Relaxed structures from a DFT study of an O vacancy in amorphous In-Ga-Zn oxide (In:Ga:Zn = 2:3:1)

They can include metastable forms and reference structures, such as a clean host or a free molecule. Learned potentials proposed many of the starting structures, and made any amorphous part.

A periodic cell (Ga36In24O101Zn12, charge +2), relaxed in HSE06:
173
Lattice="13.0269 0 0 0 13.0269 0 0 0 13.0269" pbc="T T T"
O 0.778 0.599 0.044
O 9.575 1.825 0.077
O 6.52 6.38 0.141
Ga 9.512 8.818 0.221
Ga 3.874 9.719 0.217
O 11.195 9.688 0.382
O 3.287 7.95 0.527
Ga 9.944 0.116 0.578
O 5.492 10.756 0.574
O 3.241 0.173 0.855
O 8.438 12.159 0.896
Ga 1.968 11.847 0.957
Ga 4.901 12.477 1.034
In 4.143 3.963 1.113
O 5.886 2.739 1.249
Zn 6.756 9.317 1.232
In 10.178 3.459 1.272
O 2.146 3.276 1.428
Ga 0.358 4.454 1.434
O 12.223 2.943 1.498
O 1.32 6.118 1.597
In 12.778 0.915 1.878
O 9.292 8.235 1.949
O 3.27 10.74 1.879
O 0.398 11.812 1.93
Ga 6.5 6.33 1.961
O 10.795 0.41 2.218
Zn 3.88 7.223 2.18
In 12.251 10.124 2.165
O 6.055 0.084 2.397
O 10.661 5.142 2.368
O 5.815 8.029 2.422
Ga 7.577 11.985 2.52
O 4.881 5.372 2.578
Ga 6.668 1.868 2.668
O 8.489 2.539 2.684
O 8.008 5.67 2.662
Ga 9.643 6.614 2.834
O 0.715 9.024 2.971
O 7.44 10.173 2.992
Ga 1.803 2.989 3.278
O 1.13 1.292 3.372
O 0.616 4.385 3.418
In 0.992 7.006 3.469
O 10.688 10.388 3.48
In 2.569 10.012 3.629
Ga 9.107 9.406 3.675
O 3.068 7.907 3.766
O 8.191 12.902 3.925
In 9.786 1.176 3.993
O 12.083 6.66 3.983
Zn 5.772 9.283 4.028
In 8.069 4.09 4.116
O 6.077 2.869 4.163
O 3.374 3.316 4.233
In 11.72 4.603 4.242
Ga 4.92 4.541 4.328
O 9.544 7.71 4.366
O 11.154 2.582 4.61
O 4.565 10.667 4.604
O 9.718 4.94 5.048
O 1.519 11.107 4.959
In 1.184 0.118 5.11
O 6.561 5.232 5.051
Zn 11.223 11.225 5.145
O 3.322 0.423 5.24
Zn 11.486 7.973 5.153
O 8.656 10.13 5.45
O 8.494 2.417 5.515
O 4.164 5.712 5.645
O 1.457 7.005 5.63
Ga 3.313 7.48 5.61
Ga 4.611 12.212 5.582
Ga 3.208 2.187 5.712
O 5.205 8.171 5.733
O 9.992 12.754 5.768
O 6.175 0.103 5.938
In 8.02 12.103 5.933
O 12.467 12.569 5.948
O 1.403 2.053 6.089
Zn 9.215 6.489 6.05
O 11.987 9.613 6.083
In 6.596 2.129 6.238
Ga 6.139 6.596 6.227
In 10.211 3.244 6.444
O 12.146 4.381 6.636
O 2.91 9.114 6.551
In 0.987 9.996 6.64
O 7.715 7.459 6.699
O 4.568 2.661 6.87
O 10.83 7.199 6.861
Ga 7.936 9.241 6.926
Ga 11.189 0.12 7.133
Ga 0.549 3.315 7.125
Ga 4.671 9.629 7.052
O 6.461 10.327 7.098
O 1.976 4.472 7.203
Ga 1.411 6.216 7.275
O 4.236 11.553 7.358
In 4.028 4.824 7.642
O 10.924 1.786 7.76
O 9.481 4.705 7.827
O 5.895 5.779 7.878
O 1.232 11.649 7.929
O 3.085 6.736 7.957
In 11.068 8.934 7.974
O 8.075 12.578 8.068
O 7.165 2.757 8.18
In 11.295 5.751 8.313
O 9.136 9.596 8.298
O 0.197 6.672 8.517
Zn 6.146 11.836 8.469
O 11.193 11.876 8.539
Ga 2.917 12.112 8.53
O 2.849 0.97 8.641
O 12.965 9.446 8.649
Ga 4.484 1.899 8.688
O 4.785 8.92 8.819
O 0.293 2.818 8.876
Ga 8.252 4.03 8.991
O 5.615 0.604 9.157
Ga 12.899 11.498 9.202
O 4.222 3.581 9.316
Ga 3.559 7.69 9.445
In 9.21 11.435 9.444
Zn 11.197 2.509 9.531
Ga 6.377 6.397 9.543
In 7.599 1.166 9.587
Ga 1.399 1.558 9.619
O 10.839 7.482 9.632
Ga 0.332 7.978 9.823
O 9.241 2.699 9.949
O 7.204 7.975 10.039
O 0.317 0.139 10.093
O 11.514 4.763 10.145
O 3.105 11.368 10.122
O 7.613 5.231 10.232
O 6.737 10.902 10.18
O 4.655 6.427 10.339
Zn 9.147 8.32 10.28
O 2.11 8.517 10.26
Ga 5.913 9.301 10.305
O 10.077 10.097 10.821
O 1.732 5.429 10.871
Ga 1.94 10.297 10.917
O 0.05 10.684 10.918
O 8.554 12.823 10.881
In 0.212 3.936 11.035
In 3.436 4.286 11.047
O 1.861 2.549 11.118
O 11.92 2.253 11.298
O 7.106 2.438 11.371
In 11.31 6.302 11.584
O 12.982 7.594 11.586
Ga 12.554 0.617 11.723
O 4.806 8.929 11.712
Ga 8.869 2.839 11.756
Ga 11.469 10.647 11.862
O 9.564 7.298 12.141
In 7.277 11.635 12.126
Zn 8.082 5.85 12.158
O 4.173 2.723 12.341
Zn 4.846 7.017 12.314
O 11.251 12.454 12.4
Ga 5.84 1.948 12.548
O 5.86 0.139 12.607
O 9.323 4.417 12.59
In 1.629 6.642 12.627
O 2.275 10.532 12.665
O 12.731 5.07 12.78
O 3.665 5.441 12.799
O 7.941 9.646 12.799
Zn 2.448 1.697 12.874

A periodic cell (Ga36In24O101Zn12, charge +2), relaxed in r2SCAN:
173
Lattice="13.0269 0 0 0 13.0269 0 0 0 13.0269" pbc="T T T"
O 9.549 1.852 0.036
O 0.798 0.529 0.059
O 6.539 6.404 0.173
Ga 9.535 8.799 0.246
Ga 3.88 9.732 0.241
O 11.219 9.681 0.39
Ga 9.924 0.144 0.567
O 3.288 7.987 0.643
O 5.521 10.702 0.586
In 10.514 3.561 0.808
O 3.248 0.198 0.852
Ga 1.942 11.907 0.924
O 8.428 12.171 0.902
In 4.26 3.989 1.091
Ga 4.856 12.405 1.116
O 5.918 2.681 1.232
Zn 6.772 9.275 1.242
O 2.376 3.203 1.423
O 12.387 2.936 1.499
O 0.97 6.273 1.466
Ga 12.885 4.79 1.56
In 12.803 0.898 1.917
O 3.324 10.828 1.881
Ga 6.659 6.316 1.999
O 9.439 8.195 1.977
O 0.44 11.815 2.018
O 10.805 0.406 2.194
O 10.943 5.098 2.249
Zn 4.039 7.232 2.235
In 12.251 10.134 2.183
O 6.021 0.009 2.469
O 5.915 7.996 2.483
Ga 7.583 11.952 2.528
O 4.985 5.387 2.577
O 8.218 5.635 2.593
Ga 6.615 1.808 2.693
O 8.394 2.405 2.734
Ga 9.887 6.582 2.885
O 0.725 9.05 3.025
O 7.465 10.132 2.998
Ga 1.807 3.088 3.159
O 1.115 1.395 3.411
O 0.643 4.532 3.407
In 0.971 7.017 3.469
O 10.69 10.388 3.509
In 2.599 10.028 3.617
O 3.064 7.876 3.749
Ga 9.125 9.374 3.689
In 9.765 1.178 3.949
O 11.981 6.687 3.93
O 8.248 12.796 3.947
In 8.095 4.049 4.046
Zn 5.847 9.299 4.072
O 6.002 2.853 4.174
O 3.31 3.409 4.26
Ga 4.925 4.53 4.317
In 11.788 4.554 4.371
O 9.533 7.688 4.402
O 4.583 10.655 4.618
O 11.183 2.527 4.655
O 9.757 4.933 4.975
O 6.602 5.25 4.98
O 1.577 11.133 4.977
In 1.179 0.14 5.098
O 3.332 0.459 5.188
Zn 11.47 8.007 5.157
Zn 11.199 11.248 5.16
O 8.474 2.409 5.519
O 8.676 10.096 5.478
O 4.194 5.733 5.641
O 1.42 7.011 5.622
Ga 3.306 7.475 5.599
Ga 4.595 12.232 5.564
Ga 3.167 2.222 5.683
O 5.22 8.179 5.719
O 10 12.768 5.81
O 6.172 0.093 5.935
In 8.024 12.082 5.95
Zn 9.203 6.444 6.04
O 12.491 12.527 5.987
O 11.972 9.624 6.096
O 1.394 2.007 6.178
In 6.551 2.134 6.215
Ga 6.137 6.576 6.196
In 10.181 3.184 6.46
O 2.907 9.101 6.538
O 12.146 4.363 6.632
In 0.982 10.012 6.631
O 7.715 7.419 6.732
O 10.831 7.186 6.846
O 4.525 2.667 6.873
Ga 7.931 9.206 6.939
Ga 4.666 9.636 7.025
O 6.463 10.317 7.104
Ga 11.212 0.114 7.163
Ga 0.542 3.287 7.181
O 1.95 4.474 7.169
Ga 1.38 6.216 7.27
O 4.223 11.556 7.346
In 4.005 4.807 7.632
O 10.957 1.782 7.81
O 9.426 4.702 7.767
O 5.882 5.752 7.852
O 3.054 6.733 7.959
In 11.057 8.933 7.984
O 1.242 11.631 7.966
O 8.061 12.562 8.082
O 7.089 2.757 8.169
In 11.269 5.726 8.286
O 9.106 9.563 8.339
Zn 6.123 11.818 8.461
O 0.186 6.632 8.55
O 11.193 11.839 8.552
Ga 2.928 12.101 8.561
O 2.841 0.953 8.698
Ga 4.469 1.903 8.697
O 12.974 9.412 8.669
O 4.761 8.919 8.806
O 0.293 2.838 8.941
Ga 8.201 4.026 8.953
O 5.577 0.572 9.147
Ga 12.902 11.489 9.224
O 4.143 3.578 9.326
Ga 3.545 7.688 9.442
Ga 6.342 6.394 9.512
In 9.201 11.429 9.47
In 7.571 1.138 9.556
Zn 11.16 2.553 9.582
O 10.773 7.444 9.617
Ga 1.401 1.568 9.67
Ga 0.322 7.953 9.846
O 9.182 2.684 9.916
O 0.304 0.14 10.109
O 11.463 4.685 10.082
O 7.152 7.965 10.062
O 3.151 11.29 10.126
O 7.574 5.227 10.201
O 6.725 10.894 10.182
O 4.622 6.406 10.333
Zn 9.091 8.338 10.271
Ga 5.87 9.309 10.304
O 2.108 8.449 10.358
O 10.088 10.073 10.822
Ga 1.942 10.277 10.94
O 0.059 10.674 10.938
O 8.541 12.824 10.907
O 1.623 5.405 11.037
In 0.133 3.915 11.135
In 3.384 4.296 11.078
O 1.81 2.551 11.195
O 7.006 2.38 11.318
O 11.856 2.227 11.378
In 11.208 6.31 11.496
O 12.933 7.561 11.597
Ga 12.553 0.592 11.747
Ga 8.732 2.808 11.722
O 4.758 8.906 11.713
Ga 11.467 10.639 11.871
Zn 8.029 5.899 12.096
O 9.492 7.326 12.112
In 7.259 11.617 12.15
O 4.191 2.75 12.304
Zn 4.888 7.017 12.315
O 9.222 4.426 12.444
O 11.235 12.442 12.405
Ga 5.788 1.872 12.545
In 1.723 6.801 12.632
O 5.816 0.073 12.658
O 2.25 10.508 12.7
O 12.159 4.902 12.797
O 3.682 5.51 12.818
O 7.96 9.63 12.83
Zn 2.446 1.768 12.971

A periodic cell (Ga36In24O101Zn12, charge +2), relaxed in HSE06:
173
Lattice="13.0269 0 0 0 13.0269 0 0 0 13.0269" pbc="T T T"
O 9.566 1.861 0.045
O 0.786 0.56 0.074
O 6.548 6.41 0.173
Ga 9.535 8.802 0.242
Ga 3.862 9.7 0.248
O 11.217 9.687 0.385
Ga 9.939 0.158 0.583
O 3.288 7.937 0.617
O 5.48 10.694 0.611
In 10.521 3.586 0.787
O 3.251 0.129 0.859
O 8.44 12.187 0.893
Ga 1.958 11.836 0.967
In 4.265 3.97 1.085
Ga 4.894 12.416 1.078
O 5.915 2.671 1.221
Zn 6.765 9.296 1.241
O 2.411 3.164 1.446
O 12.371 2.947 1.489
O 0.97 6.258 1.482
Ga 12.86 4.798 1.581
In 12.805 0.906 1.913
O 3.258 10.72 1.903
Ga 6.642 6.316 1.995
O 9.431 8.195 1.967
O 0.413 11.803 1.984
O 10.814 0.426 2.206
O 10.928 5.115 2.248
Zn 4.034 7.237 2.241
In 12.249 10.122 2.179
O 6.039 0.019 2.446
O 5.91 7.998 2.48
Ga 7.597 11.965 2.52
O 4.981 5.375 2.57
O 8.195 5.643 2.61
Ga 6.604 1.821 2.697
O 8.374 2.419 2.755
Ga 9.855 6.581 2.87
O 7.474 10.145 2.987
O 0.69 9.037 3.061
Ga 1.806 3.079 3.166
O 1.101 1.388 3.414
O 0.625 4.502 3.403
In 0.971 7.012 3.479
O 10.7 10.384 3.506
Ga 9.13 9.385 3.685
In 2.575 10.001 3.662
O 3.05 7.864 3.754
In 9.755 1.198 3.944
O 8.261 12.803 3.94
O 12.014 6.657 3.964
In 8.088 4.056 4.06
Zn 5.837 9.309 4.068
O 5.987 2.848 4.182
O 3.304 3.408 4.269
Ga 4.92 4.528 4.317
In 11.783 4.558 4.386
O 9.561 7.699 4.383
O 4.577 10.656 4.634
O 11.152 2.547 4.656
O 9.747 4.937 4.978
O 6.593 5.25 4.975
O 1.563 11.143 4.984
In 1.187 0.151 5.104
O 3.334 0.459 5.206
Zn 11.485 8 5.158
Zn 11.217 11.249 5.159
O 8.461 2.426 5.525
O 8.646 10.102 5.463
O 4.196 5.721 5.648
O 1.44 6.977 5.622
Ga 3.305 7.464 5.607
Ga 4.599 12.233 5.577
Ga 3.176 2.224 5.689
O 5.203 8.171 5.722
O 10.005 12.761 5.801
O 6.182 0.094 5.922
In 8.034 12.091 5.938
Zn 9.211 6.466 6.026
O 12.495 12.553 5.977
O 11.988 9.622 6.101
O 1.403 2.018 6.173
In 6.551 2.129 6.221
Ga 6.133 6.576 6.19
In 10.17 3.194 6.458
O 2.892 9.105 6.524
O 12.152 4.359 6.633
In 0.981 10.033 6.644
O 7.71 7.434 6.698
O 4.531 2.667 6.881
O 10.835 7.184 6.851
Ga 7.925 9.217 6.937
Ga 4.655 9.637 7.023
Ga 11.213 0.129 7.146
O 6.452 10.31 7.108
Ga 0.548 3.289 7.183
O 1.958 4.471 7.211
Ga 1.39 6.21 7.276
O 4.216 11.559 7.351
In 4.012 4.816 7.644
O 10.937 1.789 7.793
O 9.452 4.694 7.786
O 5.88 5.765 7.848
O 3.062 6.738 7.952
In 11.065 8.921 7.976
O 1.24 11.632 7.98
O 8.063 12.554 8.068
O 7.118 2.757 8.16
In 11.28 5.729 8.287
O 9.129 9.579 8.312
O 0.19 6.647 8.54
Zn 6.132 11.811 8.472
O 11.202 11.874 8.549
Ga 2.926 12.11 8.567
O 2.837 0.959 8.712
Ga 4.46 1.907 8.698
O 12.958 9.422 8.669
O 4.752 8.941 8.809
O 0.281 2.819 8.931
Ga 8.215 4.026 8.961
O 5.589 0.59 9.124
Ga 12.897 11.502 9.231
O 4.142 3.583 9.332
Ga 3.55 7.698 9.431
In 9.23 11.444 9.438
In 7.575 1.142 9.538
Ga 6.346 6.403 9.506
Zn 11.162 2.552 9.568
O 10.782 7.454 9.612
Ga 1.391 1.568 9.676
Ga 0.334 7.966 9.834
O 9.185 2.684 9.925
O 7.157 7.978 10.041
O 0.305 0.142 10.126
O 11.483 4.714 10.089
O 3.128 11.321 10.139
O 7.575 5.235 10.19
O 6.708 10.893 10.199
O 4.633 6.431 10.318
Zn 9.1 8.355 10.266
O 2.11 8.475 10.317
Ga 5.864 9.305 10.311
O 10.084 10.101 10.815
Ga 1.937 10.284 10.938
O 0.052 10.677 10.935
O 8.544 12.822 10.864
In 3.356 4.24 11.09
O 1.62 5.376 11.073
O 1.796 2.551 11.197
In 0.117 3.912 11.152
O 7.016 2.366 11.314
O 11.858 2.231 11.366
In 11.236 6.34 11.485
O 12.965 7.555 11.586
Ga 8.736 2.795 11.726
O 4.772 8.899 11.729
Ga 12.557 0.604 11.758
Ga 11.461 10.655 11.872
Zn 8.038 5.901 12.092
O 9.512 7.333 12.104
In 7.3 11.623 12.126
O 4.181 2.702 12.305
Zn 4.888 6.992 12.301
O 11.237 12.455 12.412
Ga 5.795 1.865 12.533
O 9.198 4.411 12.457
O 5.85 0.064 12.637
In 1.719 6.764 12.649
O 2.248 10.485 12.695
O 12.148 4.923 12.803
O 3.702 5.459 12.795
O 7.969 9.653 12.836
Zn 2.449 1.731 12.992

A periodic cell (Ga36In24O101Zn12, charge +2), relaxed in r2SCAN:
173
Lattice="13.0269 0 0 0 13.0269 0 0 0 13.0269" pbc="T T T"
O 0.808 0.567 0.048
O 9.502 1.768 0.048
O 6.498 6.247 0.121
Ga 9.553 8.762 0.239
Ga 3.984 9.641 0.348
O 11.225 9.644 0.401
Ga 9.958 0.084 0.546
O 3.256 7.876 0.542
O 5.6 10.82 0.472
Ga 1.763 12.046 0.723
O 3.265 0.059 0.916
O 8.466 12.119 0.857
Ga 4.989 12.526 0.924
In 4.307 3.996 1.089
Zn 6.822 9.27 1.101
O 6.06 2.78 1.177
In 10.035 3.403 1.288
O 2.455 3.114 1.43
O 12.119 2.934 1.474
Ga 12.717 4.76 1.521
O 0.925 6.197 1.527
In 12.735 0.968 1.918
Ga 6.625 6.297 1.949
O 9.352 8.199 1.975
O 0.442 11.802 1.973
O 10.778 0.363 2.216
O 10.871 5.134 2.241
Zn 4.002 7.326 2.228
O 3.951 10.071 2.239
In 12.247 10.116 2.195
O 6.087 0.101 2.343
O 5.926 8.006 2.305
Ga 7.621 12.004 2.478
Ga 6.705 1.871 2.637
O 4.982 5.387 2.588
O 8.181 5.615 2.594
O 8.544 2.531 2.697
Ga 9.829 6.595 2.892
O 7.434 10.198 2.898
O 0.675 8.978 3.038
Ga 1.827 3.069 3.147
O 1.1 1.376 3.368
O 0.591 4.434 3.374
In 0.981 6.914 3.499
Zn 5.536 9.716 3.494
O 10.657 10.384 3.48
Ga 9.071 9.376 3.669
In 2.506 9.879 3.672
O 3.01 7.729 3.803
O 8.18 12.901 3.925
In 9.806 1.14 4.023
O 11.99 6.652 3.964
O 6.088 2.876 4.121
In 8.066 4.102 4.124
O 3.338 3.354 4.237
Ga 4.908 4.548 4.322
In 11.807 4.566 4.424
O 9.539 7.7 4.4
O 11.196 2.531 4.66
O 4.614 10.605 4.924
O 1.535 11.132 4.913
O 9.764 4.944 4.991
O 6.571 5.259 5.035
In 1.164 0.139 5.065
O 3.311 0.453 5.197
Zn 11.49 7.99 5.169
Zn 11.162 11.186 5.166
O 8.683 10.121 5.431
O 8.489 2.406 5.498
Ga 3.164 2.219 5.695
O 4.129 5.615 5.672
O 1.389 6.906 5.664
Ga 3.27 7.402 5.69
Ga 4.574 12.275 5.68
O 9.997 12.74 5.792
O 6.168 0.129 5.944
O 5.084 8.062 5.878
In 7.989 12.075 5.942
O 12.502 12.469 5.978
O 1.377 2.013 6.144
Zn 9.208 6.46 6.059
O 11.965 9.607 6.119
In 6.565 2.151 6.216
Ga 6.132 6.59 6.256
In 10.182 3.186 6.471
O 2.819 9.115 6.511
In 0.957 10.063 6.632
O 12.156 4.352 6.662
O 7.721 7.438 6.725
O 4.537 2.636 6.875
O 10.843 7.173 6.851
Ga 7.929 9.227 6.901
Ga 4.667 9.661 6.876
O 6.49 10.352 7.091
Ga 11.233 0.072 7.153
Ga 0.539 3.255 7.2
O 1.946 4.431 7.3
Ga 1.363 6.172 7.33
O 4.238 11.578 7.44
O 11.005 1.76 7.75
In 4.025 4.789 7.658
O 9.423 4.712 7.75
O 5.919 5.711 7.889
O 3.06 6.734 7.939
In 11.053 8.894 8.028
O 1.28 11.611 8.021
O 8.099 12.576 8.063
O 7.139 2.756 8.155
In 11.261 5.726 8.307
O 9.12 9.586 8.289
Zn 6.143 11.803 8.476
O 0.163 6.691 8.563
O 11.238 11.854 8.577
O 2.87 0.934 8.718
Ga 4.5 1.874 8.704
O 12.932 9.452 8.741
Ga 2.952 12.067 8.664
O 4.738 9.004 8.796
O 0.298 2.774 8.954
Ga 8.22 4.034 8.959
O 5.633 0.574 9.167
O 4.216 3.553 9.34
Ga 12.937 11.437 9.277
Ga 3.575 7.717 9.397
In 9.242 11.412 9.434
In 7.632 1.143 9.54
Zn 11.236 2.523 9.519
Ga 6.364 6.385 9.543
O 10.702 7.398 9.627
Ga 1.433 1.531 9.69
O 9.277 2.692 9.859
Ga 0.382 7.987 9.868
O 7.154 7.977 10.037
O 0.337 0.106 10.133
O 11.481 4.666 10.078
O 7.634 5.241 10.215
O 6.753 10.885 10.165
O 4.63 6.431 10.319
Zn 9.069 8.308 10.308
O 2.156 8.501 10.342
Ga 5.867 9.31 10.293
O 3.125 11.406 10.31
O 10.164 10.04 10.769
O 1.65 5.394 10.921
O 8.611 12.814 10.873
O 0.149 10.683 11.047
In 0.153 3.89 11.118
In 3.383 4.259 11.057
Ga 2.022 10.248 11.083
O 1.841 2.519 11.213
O 11.85 2.204 11.344
O 7.162 2.477 11.259
In 11.237 6.288 11.503
O 12.939 7.601 11.59
Ga 12.531 0.583 11.718
Ga 8.941 2.808 11.676
O 4.849 8.905 11.786
Ga 11.505 10.578 11.873
Zn 8.066 5.796 12.138
O 9.507 7.27 12.143
In 7.301 11.626 12.09
O 4.251 2.719 12.301
Zn 4.831 6.969 12.314
O 11.287 12.396 12.425
O 5.908 0.197 12.514
Ga 5.934 2.004 12.47
O 9.314 4.377 12.564
O 12.435 5.042 12.718
In 1.62 6.642 12.655
O 8.021 9.616 12.722
O 3.634 5.427 12.793
O 2.35 10.505 12.889
Zn 2.547 1.758 12.976

A periodic cell (Ga36In24O101Zn12, charge +2), relaxed in HSE06:
173
Lattice="13.0269 0 0 0 13.0269 0 0 0 13.0269" pbc="T T T"
O 0.798 0.567 0.066
O 9.52 1.764 0.055
O 6.508 6.261 0.123
Ga 9.554 8.761 0.232
Ga 3.976 9.636 0.34
O 11.226 9.644 0.393
O 3.248 7.862 0.521
O 5.58 10.816 0.501
Ga 9.963 0.085 0.561
Ga 1.758 12.043 0.728
O 3.265 0.04 0.925
O 8.465 12.131 0.854
Ga 4.993 12.527 0.929
In 4.306 3.992 1.083
Zn 6.826 9.282 1.104
O 6.041 2.771 1.167
In 10.025 3.406 1.294
O 2.475 3.104 1.445
O 12.097 2.939 1.481
Ga 12.689 4.767 1.53
O 0.916 6.186 1.527
In 12.727 0.98 1.924
Ga 6.606 6.291 1.947
O 9.342 8.202 1.964
O 0.43 11.789 1.96
O 10.782 0.374 2.226
Zn 4.004 7.377 2.229
In 12.247 10.109 2.182
O 6.097 0.114 2.34
O 10.85 5.145 2.251
O 5.93 8.004 2.304
O 3.927 10.007 2.25
Ga 7.625 12.015 2.477
Ga 6.695 1.89 2.636
O 4.98 5.373 2.583
O 8.155 5.623 2.614
O 8.532 2.547 2.701
Ga 9.79 6.596 2.874
O 7.44 10.21 2.897
O 0.662 8.966 3.027
Ga 1.825 3.066 3.15
O 1.091 1.372 3.367
O 0.573 4.413 3.363
In 0.984 6.905 3.496
Zn 5.534 9.725 3.493
O 10.677 10.374 3.479
Ga 9.081 9.387 3.669
In 2.478 9.862 3.668
O 2.991 7.722 3.805
O 8.199 12.895 3.923
In 9.796 1.152 4.025
O 12.028 6.626 3.994
O 6.087 2.878 4.128
In 8.061 4.106 4.138
O 3.336 3.351 4.239
Ga 4.907 4.549 4.321
In 11.803 4.566 4.434
O 9.567 7.709 4.38
O 11.169 2.545 4.657
O 4.63 10.611 4.935
O 1.534 11.132 4.9
O 9.756 4.942 5.001
O 6.564 5.26 5.034
In 1.183 0.143 5.062
O 3.32 0.449 5.209
Zn 11.507 7.982 5.17
Zn 11.189 11.19 5.162
O 8.667 10.126 5.422
O 8.481 2.419 5.5
Ga 3.178 2.217 5.693
O 4.128 5.605 5.674
O 1.405 6.889 5.665
Ga 3.269 7.397 5.69
Ga 4.59 12.276 5.69
O 10.008 12.736 5.785
O 6.186 0.129 5.939
O 5.072 8.052 5.886
In 8.005 12.08 5.939
Zn 9.22 6.481 6.043
O 12.512 12.5 5.962
O 1.393 2.019 6.137
O 11.992 9.607 6.121
In 6.571 2.144 6.226
Ga 6.133 6.591 6.253
In 10.176 3.193 6.47
O 2.815 9.119 6.502
In 0.971 10.075 6.628
O 12.163 4.342 6.658
O 7.721 7.45 6.697
O 4.545 2.632 6.879
O 10.852 7.173 6.857
Ga 7.93 9.235 6.9
Ga 4.668 9.664 6.868
Ga 11.24 0.085 7.139
O 6.488 10.345 7.098
Ga 0.551 3.254 7.196
O 1.951 4.432 7.322
Ga 1.371 6.17 7.331
O 4.237 11.585 7.443
O 10.975 1.761 7.743
In 4.027 4.797 7.66
O 9.455 4.698 7.775
O 5.913 5.722 7.886
O 3.062 6.733 7.942
In 11.065 8.887 8.018
O 1.28 11.603 8.022
O 7.173 2.752 8.15
O 8.101 12.566 8.057
In 11.274 5.727 8.308
O 9.145 9.598 8.269
Zn 6.148 11.798 8.485
O 0.172 6.694 8.56
O 11.248 11.877 8.57
O 2.863 0.936 8.734
Ga 4.486 1.879 8.705
O 12.921 9.454 8.743
Ga 2.949 12.072 8.663
O 4.736 9.017 8.797
O 0.288 2.754 8.937
Ga 8.24 4.027 8.972
O 5.64 0.594 9.145
O 4.195 3.559 9.338
Ga 12.935 11.436 9.274
Ga 3.581 7.729 9.386
In 9.264 11.425 9.414
In 7.632 1.141 9.531
Zn 11.233 2.524 9.514
Ga 6.368 6.39 9.536
O 10.721 7.408 9.62
Ga 1.418 1.53 9.695
O 9.275 2.69 9.886
Ga 0.39 7.993 9.858
O 7.162 7.983 10.018
O 0.342 0.097 10.146
O 11.499 4.687 10.084
O 7.63 5.239 10.207
O 6.727 10.887 10.184
O 4.642 6.46 10.309
Zn 9.082 8.318 10.299
O 2.158 8.518 10.317
Ga 5.866 9.303 10.294
O 3.102 11.416 10.307
O 10.162 10.061 10.761
O 8.599 12.803 10.846
O 1.638 5.363 10.971
O 0.139 10.679 11.042
In 0.13 3.885 11.148
In 3.358 4.224 11.064
Ga 2.014 10.252 11.08
O 1.82 2.516 11.218
O 11.864 2.193 11.333
O 7.153 2.447 11.261
In 11.267 6.317 11.49
O 12.971 7.592 11.584
Ga 12.535 0.577 11.724
Ga 8.918 2.791 11.695
O 4.864 8.907 11.799
Ga 11.498 10.587 11.871
Zn 8.072 5.797 12.132
O 9.528 7.272 12.133
In 7.309 11.629 12.083
O 4.239 2.698 12.298
Zn 4.837 6.959 12.302
O 11.287 12.399 12.432
O 5.911 0.183 12.519
Ga 5.919 1.988 12.465
O 9.261 4.349 12.599
O 12.392 5.041 12.729
In 1.629 6.629 12.67
O 8.031 9.63 12.726
O 3.654 5.403 12.775
O 2.349 10.51 12.884
Zn 2.542 1.751 12.989
